Relaxed structures from a DFT study of interstitial C in C (Fd-3m)

They can include metastable forms, forms that only their symmetry keeps from distorting, and reference structures, such as a clean host or a free molecule. Many lattices were held, and may come from another functional. Learned potentials proposed many of the starting structures, and made any amorphous part.

A supercell with the defect (217 C atoms, charge +1, net moment 1 μB), relaxed in HSE06:
217
Lattice="0 0 10.6793 0 -10.6793 0 10.6793 0 0" pbc="T T T"
C 3.961 -10.286 0.447
C 0.45 -10.238 0.445
C 2.222 -8.456 0.446
C 9.351 -8.465 0.432
C 0.448 -6.673 0.446
C 3.999 -6.665 0.432
C 2.221 -4.891 0.445
C 9.389 -4.843 0.447
C 0.457 -3.107 0.446
C 3.992 -3.103 0.448
C 7.57 -3.102 0.449
C 2.213 -1.343 0.446
C 5.779 -1.348 0.45
C 9.358 -1.347 0.448
C 7.583 -10.291 0.457
C 5.696 -8.656 0.468
C 7.654 -6.473 0.467
C 5.766 -4.838 0.457
C 3.105 -9.355 1.334
C 10.237 -9.346 1.337
C 1.335 -7.565 1.336
C 4.904 -7.578 1.307
C 8.446 -7.551 1.306
C 3.113 -5.783 1.337
C 10.244 -5.774 1.333
C 1.337 -4.004 1.338
C 4.884 -3.978 1.346
C 8.467 -3.981 1.342
C 3.106 -2.224 1.34
C 6.675 -2.225 1.343
C 10.244 -2.226 1.34
C 4.882 -0.469 1.342
C 8.466 -0.472 1.346
C 1.333 -0.446 1.338
C 6.673 -9.426 1.37
C 6.676 -5.704 1.369
C 5.778 -10.274 2.25
C 2.221 -10.236 2.229
C 9.346 -10.237 2.225
C 0.445 -8.454 2.226
C 4.005 -8.46 2.218
C 7.55 -8.454 2.206
C 2.225 -6.675 2.226
C 5.8 -6.675 2.206
C 9.344 -6.669 2.217
C 0.45 -4.893 2.229
C 4.003 -4.892 2.225
C 7.571 -4.856 2.249
C 2.223 -3.116 2.228
C 5.781 -3.104 2.237
C 9.352 -3.107 2.233
C 0.447 -1.334 2.228
C 3.997 -1.343 2.233
C 7.568 -1.346 2.237
C 4.895 -9.35 3.116
C 1.334 -9.345 3.117
C 8.453 -9.342 3.106
C 3.117 -7.566 3.111
C 6.675 -7.565 3.106
C 10.232 -7.563 3.111
C 1.336 -5.785 3.117
C 4.897 -5.787 3.106
C 8.455 -5.779 3.116
C 3.113 -4.006 3.117
C 6.675 -3.988 3.13
C 10.237 -4.005 3.118
C 1.335 -2.225 3.117
C 4.891 -2.224 3.124
C 8.459 -2.226 3.124
C 6.674 -0.462 3.13
C 3.112 -0.445 3.118
C 10.236 -0.444 3.117
C 0.445 -10.234 4.006
C 4.003 -10.234 4.007
C 7.563 -10.233 4.004
C 2.226 -8.455 4.005
C 5.784 -8.454 4.002
C 9.342 -8.453 4.001
C 0.444 -6.674 4.005
C 4.008 -6.677 4.001
C 7.565 -6.675 4.002
C 2.225 -4.896 4.006
C 5.786 -4.896 4.004
C 9.347 -4.895 4.007
C 0.446 -3.115 4.006
C 4.003 -3.117 4.007
C 7.566 -3.111 4.014
C 2.224 -1.335 4.006
C 5.784 -1.339 4.014
C 9.347 -1.333 4.007
C 3.116 -9.344 4.897
C 6.675 -9.342 4.894
C 10.234 -9.344 4.892
C 1.335 -7.565 4.894
C 4.896 -7.565 4.894
C 8.453 -7.565 4.894
C 3.116 -5.786 4.892
C 6.675 -5.787 4.894
C 10.234 -5.786 4.897
C 1.335 -4.005 4.894
C 4.893 -4.007 4.892
C 8.456 -4.007 4.897
C 3.113 -2.225 4.894
C 6.675 -2.225 4.894
C 10.236 -2.225 4.894
C 1.335 -0.445 4.894
C 4.893 -0.443 4.897
C 8.456 -0.443 4.892
C 2.225 -10.234 5.783
C 5.786 -10.233 5.785
C 9.347 -10.234 5.782
C 0.444 -8.455 5.784
C 4.008 -8.453 5.788
C 7.565 -8.454 5.787
C 2.226 -6.674 5.784
C 5.784 -6.675 5.787
C 9.342 -6.676 5.788
C 0.445 -4.896 5.783
C 4.003 -4.895 5.782
C 7.563 -4.896 5.785
C 2.224 -3.115 5.783
C 5.784 -3.111 5.775
C 9.347 -3.117 5.782
C 0.446 -1.335 5.783
C 4.003 -1.333 5.782
C 7.566 -1.339 5.775
C 8.455 -9.35 6.673
C 1.336 -9.344 6.672
C 4.896 -9.342 6.683
C 3.117 -7.563 6.677
C 6.675 -7.565 6.683
C 10.232 -7.566 6.678
C 1.334 -5.785 6.672
C 4.895 -5.779 6.672
C 8.453 -5.787 6.683
C 3.112 -4.004 6.67
C 6.674 -3.988 6.658
C 10.236 -4.006 6.671
C 1.335 -2.225 6.672
C 4.891 -2.226 6.665
C 8.459 -2.224 6.665
C 6.675 -0.461 6.659
C 3.113 -0.444 6.672
C 10.237 -0.445 6.67
C 7.571 -10.273 7.54
C 5.778 -4.856 7.539
C 0.45 -10.236 7.56
C 4.003 -10.237 7.564
C 2.225 -8.454 7.563
C 5.8 -8.454 7.582
C 9.344 -8.46 7.571
C 0.445 -6.675 7.563
C 4.005 -6.669 7.571
C 7.55 -6.675 7.582
C 2.221 -4.893 7.56
C 9.346 -4.892 7.564
C 0.447 -3.116 7.561
C 3.997 -3.107 7.556
C 7.568 -3.104 7.552
C 2.223 -1.333 7.561
C 5.781 -1.345 7.552
C 9.353 -1.343 7.556
C 6.676 -9.425 8.42
C 6.673 -5.703 8.419
C 4.882 -3.981 8.446
C 8.466 -3.978 8.442
C 3.106 -2.226 8.449
C 6.675 -2.225 8.446
C 10.244 -2.224 8.449
C 4.884 -0.471 8.443
C 8.467 -0.468 8.447
C 10.244 -9.355 8.455
C 3.113 -9.346 8.452
C 1.335 -7.565 8.452
C 4.904 -7.551 8.482
C 8.445 -7.578 8.483
C 3.105 -5.774 8.455
C 10.237 -5.783 8.452
C 1.333 -4.004 8.451
C 1.337 -0.446 8.451
C 5.766 -10.291 9.332
C 9.388 -10.286 9.342
C 2.221 -10.238 9.344
C 7.653 -8.656 9.321
C 0.448 -8.456 9.342
C 2.222 -6.673 9.342
C 5.696 -6.473 9.32
C 0.45 -4.891 9.343
C 3.961 -4.843 9.341
C 7.583 -4.838 9.332
C 2.213 -3.106 9.343
C 5.779 -3.101 9.339
C 9.358 -3.103 9.34
C 0.457 -1.343 9.343
C 3.992 -1.347 9.34
C 7.57 -1.348 9.339
C 3.999 -8.465 9.357
C 9.351 -6.665 9.356
C 4.823 -9.448 10.229
C 8.526 -9.447 10.239
C 1.335 -9.346 10.234
C 6.675 -8.206 10.235
C 3.11 -7.565 10.234
C 10.239 -7.565 10.234
C 6.675 -6.923 10.234
C 1.335 -5.784 10.234
C 4.823 -5.682 10.239
C 8.526 -5.681 10.228
C 3.09 -3.98 10.234
C 6.675 -3.974 10.234
C 10.26 -3.98 10.234
C 1.335 -2.225 10.234
C 4.886 -2.225 10.234
C 8.463 -2.225 10.234
C 3.09 -0.47 10.234
C 6.675 -0.476 10.234
C 10.259 -0.47 10.234
